Relaxed structures: CuZn(110) on N-ended MoN(11−20) (δ-MoN structure)

The metal film is strained to fit the substrate, and the learned potential PET-MAD placed it. DFT then relaxed the substrate's upper half and the film's two nearest planes, with the rest of the film rigid.

The substrate's slab alone (48 Mo and 48 N atoms), relaxed in r2SCAN+rVV10:
96
Lattice="0 -5.6299 0 19.8265 0 0 0 0 26.882" pbc="T T F"
N 1.543 -4.289 5.5
N 6.487 -4.289 5.532
N 11.457 -4.289 5.5
N 16.401 -4.289 5.532
N 3.425 -1.473 5.532
N 8.369 -1.473 5.5
N 13.339 -1.473 5.532
N 18.282 -1.473 5.5
Mo 0.164 -2.909 5.664
Mo 5.072 -2.859 5.676
Mo 10.077 -2.909 5.664
Mo 14.985 -2.859 5.676
Mo 9.75 -0.094 5.665
Mo 19.663 -0.094 5.665
Mo 4.842 -0.044 5.676
Mo 14.755 -0.044 5.676
Mo 2.514 -5.617 6.649
Mo 12.428 -5.617 6.649
Mo 7.398 -2.8 6.65
Mo 17.311 -2.8 6.65
N 4.072 -4.188 6.888
N 13.986 -4.188 6.888
N 9.051 -4.133 6.86
N 18.964 -4.133 6.86
Mo 2.448 -2.816 6.882
Mo 12.362 -2.816 6.882
N 5.84 -1.372 6.889
N 15.754 -1.372 6.889
N 0.861 -1.318 6.861
N 10.774 -1.318 6.861
Mo 7.464 -0.001 6.88
Mo 17.377 -0.001 6.88
Mo 9.777 -5.621 8.288
Mo 19.691 -5.621 8.288
N 1.652 -4.354 8.288
N 11.565 -4.354 8.288
N 6.608 -4.176 8.288
N 16.521 -4.176 8.288
Mo 0.136 -2.806 8.288
Mo 4.957 -2.835 8.288
Mo 10.049 -2.806 8.288
Mo 14.87 -2.835 8.288
N 8.261 -1.539 8.288
N 18.174 -1.539 8.288
N 3.305 -1.361 8.288
N 13.219 -1.361 8.288
Mo 4.957 -0.02 8.288
Mo 14.87 -0.02 8.288
Mo 7.503 -5.621 9.601
Mo 17.416 -5.621 9.601
Mo 2.41 -2.806 9.601
Mo 12.324 -2.806 9.601
N 4.138 -4.174 9.745
N 14.052 -4.174 9.745
N 5.775 -1.36 9.745
N 15.688 -1.36 9.745
Mo 2.595 -5.625 9.761
Mo 12.508 -5.625 9.761
N 9.151 -4.188 9.776
N 19.064 -4.188 9.776
Mo 7.319 -2.81 9.761
Mo 17.232 -2.81 9.761
N 0.763 -1.373 9.776
N 10.676 -1.373 9.776
N 6.638 -4.322 11.148
N 16.551 -4.322 11.148
N 3.276 -1.507 11.148
N 13.189 -1.507 11.148
Mo 0.043 -5.607 11.199
Mo 4.8 -5.565 11.221
Mo 9.956 -5.607 11.199
Mo 14.714 -5.565 11.221
Mo 5.114 -2.75 11.222
Mo 9.872 -2.796 11.2
Mo 15.027 -2.75 11.222
Mo 19.785 -2.796 11.2
N 0.992 -4.233 12.443
N 10.905 -4.233 12.443
N 8.924 -1.418 12.44
N 18.837 -1.418 12.44
N 3.951 -4.158 12.51
N 13.864 -4.158 12.51
Mo 2.442 -2.831 12.482
Mo 7.405 -2.824 12.497
Mo 12.355 -2.831 12.482
Mo 17.318 -2.824 12.497
N 5.964 -1.344 12.51
N 15.877 -1.344 12.51
Mo 2.511 -0.008 12.497
Mo 7.473 -0.017 12.481
Mo 12.424 -0.008 12.497
Mo 17.386 -0.017 12.481
N 7.582 -4.263 13.701
N 17.495 -4.263 13.701
N 2.334 -1.447 13.701
N 12.248 -1.447 13.701

The strained film alone (40 Cu and 40 Zn atoms), relaxed in r2SCAN+rVV10:
80
Lattice="0 -5.6299 0 19.8265 0 0 0 0 26.882" pbc="T T F"
Zn 1.491 -5.517 15.719
Zn 5.457 -5.517 15.719
Zn 9.422 -5.517 15.719
Zn 13.387 -5.517 15.719
Zn 17.353 -5.517 15.719
Zn 1.491 -2.702 15.719
Zn 5.457 -2.702 15.719
Zn 9.422 -2.702 15.719
Zn 13.387 -2.702 15.719
Zn 17.353 -2.702 15.719
Cu 3.474 -4.109 16.006
Cu 7.439 -4.109 16.006
Cu 11.405 -4.109 16.006
Cu 15.37 -4.109 16.006
Cu 19.335 -4.109 16.006
Cu 3.474 -1.294 16.006
Cu 7.439 -1.294 16.006
Cu 11.405 -1.294 16.006
Cu 15.37 -1.294 16.006
Cu 19.335 -1.294 16.006
Cu 1.495 -4.109 17.931
Cu 5.46 -4.109 17.931
Cu 9.425 -4.109 17.931
Cu 13.39 -4.109 17.931
Cu 17.356 -4.109 17.931
Cu 1.495 -1.294 17.931
Cu 5.46 -1.294 17.931
Cu 9.425 -1.294 17.931
Cu 13.39 -1.294 17.931
Cu 17.356 -1.294 17.931
Zn 3.477 -5.516 18.053
Zn 7.443 -5.516 18.053
Zn 11.408 -5.516 18.053
Zn 15.373 -5.516 18.053
Zn 19.339 -5.516 18.053
Zn 3.477 -2.701 18.053
Zn 7.443 -2.701 18.053
Zn 11.408 -2.701 18.053
Zn 15.373 -2.701 18.053
Zn 19.339 -2.701 18.053
Zn 1.5 -5.515 20.115
Zn 5.465 -5.515 20.115
Zn 9.431 -5.515 20.115
Zn 13.396 -5.515 20.115
Zn 17.361 -5.515 20.115
Cu 3.483 -4.108 20.115
Cu 7.448 -4.108 20.115
Cu 11.413 -4.108 20.115
Cu 15.379 -4.108 20.115
Cu 19.344 -4.108 20.115
Zn 1.5 -2.7 20.115
Zn 5.465 -2.7 20.115
Zn 9.431 -2.7 20.115
Zn 13.396 -2.7 20.115
Zn 17.361 -2.7 20.115
Cu 3.483 -1.293 20.115
Cu 7.448 -1.293 20.115
Cu 11.413 -1.293 20.115
Cu 15.379 -1.293 20.115
Cu 19.344 -1.293 20.115
Zn 3.483 -5.515 22.17
Zn 7.448 -5.515 22.17
Zn 11.413 -5.515 22.17
Zn 15.379 -5.515 22.17
Zn 19.344 -5.515 22.17
Cu 1.5 -4.108 22.17
Cu 5.465 -4.108 22.17
Cu 9.431 -4.108 22.17
Cu 13.396 -4.108 22.17
Cu 17.361 -4.108 22.17
Zn 3.483 -2.7 22.17
Zn 7.448 -2.7 22.17
Zn 11.413 -2.7 22.17
Zn 15.379 -2.7 22.17
Zn 19.344 -2.7 22.17
Cu 1.5 -1.293 22.17
Cu 5.465 -1.293 22.17
Cu 9.431 -1.293 22.17
Cu 13.396 -1.293 22.17
Cu 17.361 -1.293 22.17
